Crystal record: MgCd4Se4S (P1)

This crystal was built from MgCd4S5 (I-4; itself a constructed crystal) by replacing 80% of the S by Se in an ordered pattern.

Our DFT code relaxed the cell in HSE06, with our DFT code's soft PAW datasets, plane waves to 420 eV, Gaussian smearing of 0.02 eV, and energies, forces and stresses corrected to twice the k-points along each axis by r2SCAN's change. That geometry also served for G0W0@PBEsol (VASP).

Computing times, on virtual CPUs of a shared AMD EPYC server
Method | k-points | One run
HSE06 (our DFT code) | 3×3×3 | 3.1 min on 2 CPUs
r2SCAN (our DFT code) | 5×5×5 | 2.8 min on 2 CPUs
r2SCAN+D4 (VASP) | 5×5×5 | not given
G0W0@PBEsol (VASP) | 2×2×2 | not given
evGW0@PBEsol (VASP) | 2×2×2 | not given
One run is the wall time to compute the 10-atom cell from scratch, at fixed geometry with those k-points, plus any analysis of its bands, orbitals and charges, which differs between methods. Semilocal runs correct the energies, forces and stresses of HSE06 (our DFT code) for a coarse k-mesh, and a single run's time leaves them out.

The G0W0@PBEsol gap is rough, as its basis and k-mesh aren't fully converged. The formation energy's elemental references include the S8 molecule. The HSE06 k-mesh is coarse, which can put its gap about 0.05 eV off.

The crystal is triclinic (P1). Its primitive cell in fractional coordinates:
a, b, c = 7.411, 7.413, 7.409 Å; α, β, γ = 99.6°, 99.65°, 131.81°
Mg 0.9831 0.9859 0.9896
Se 0.7526 0.2506 0.5029
Se 0.3379 0.0468 0.8991
Se 0.1463 0.4364 0.0969
Se 0.9522 0.8568 0.2942
S 0.5611 0.6594 0.7072
Cd 0.5966 0.7922 0.4072
Cd 0.7995 0.401 0.1984
Cd 0.4055 0.2148 0.6032
Cd 0.2151 0.6061 0.8013

Property | HSE06 | G0W0@PBEsol
Band gap (eV) | 1.98 | 1.73
Formation energy (eV/atom) | −0.904 | n/a
Volume per atom (Å³) | 27.68 | n/a

In HSE06 the gap is direct. The self-consistent evGW0@PBEsol in the program VASP gives a band gap of 1.87 eV. vdW-DF3-opt2 typically makes a semiconductor's gap 1.2 eV too narrow. VdW-DF3-opt2 in the program Quantum ESPRESSO disagrees on the band gap, giving 0.84 eV. PBEsol+D3(BJ) in the program GPAW disagrees on the band gap, giving 0.90 eV.

At 0 K, HSE06 finds no imaginary vibration at the zone centre.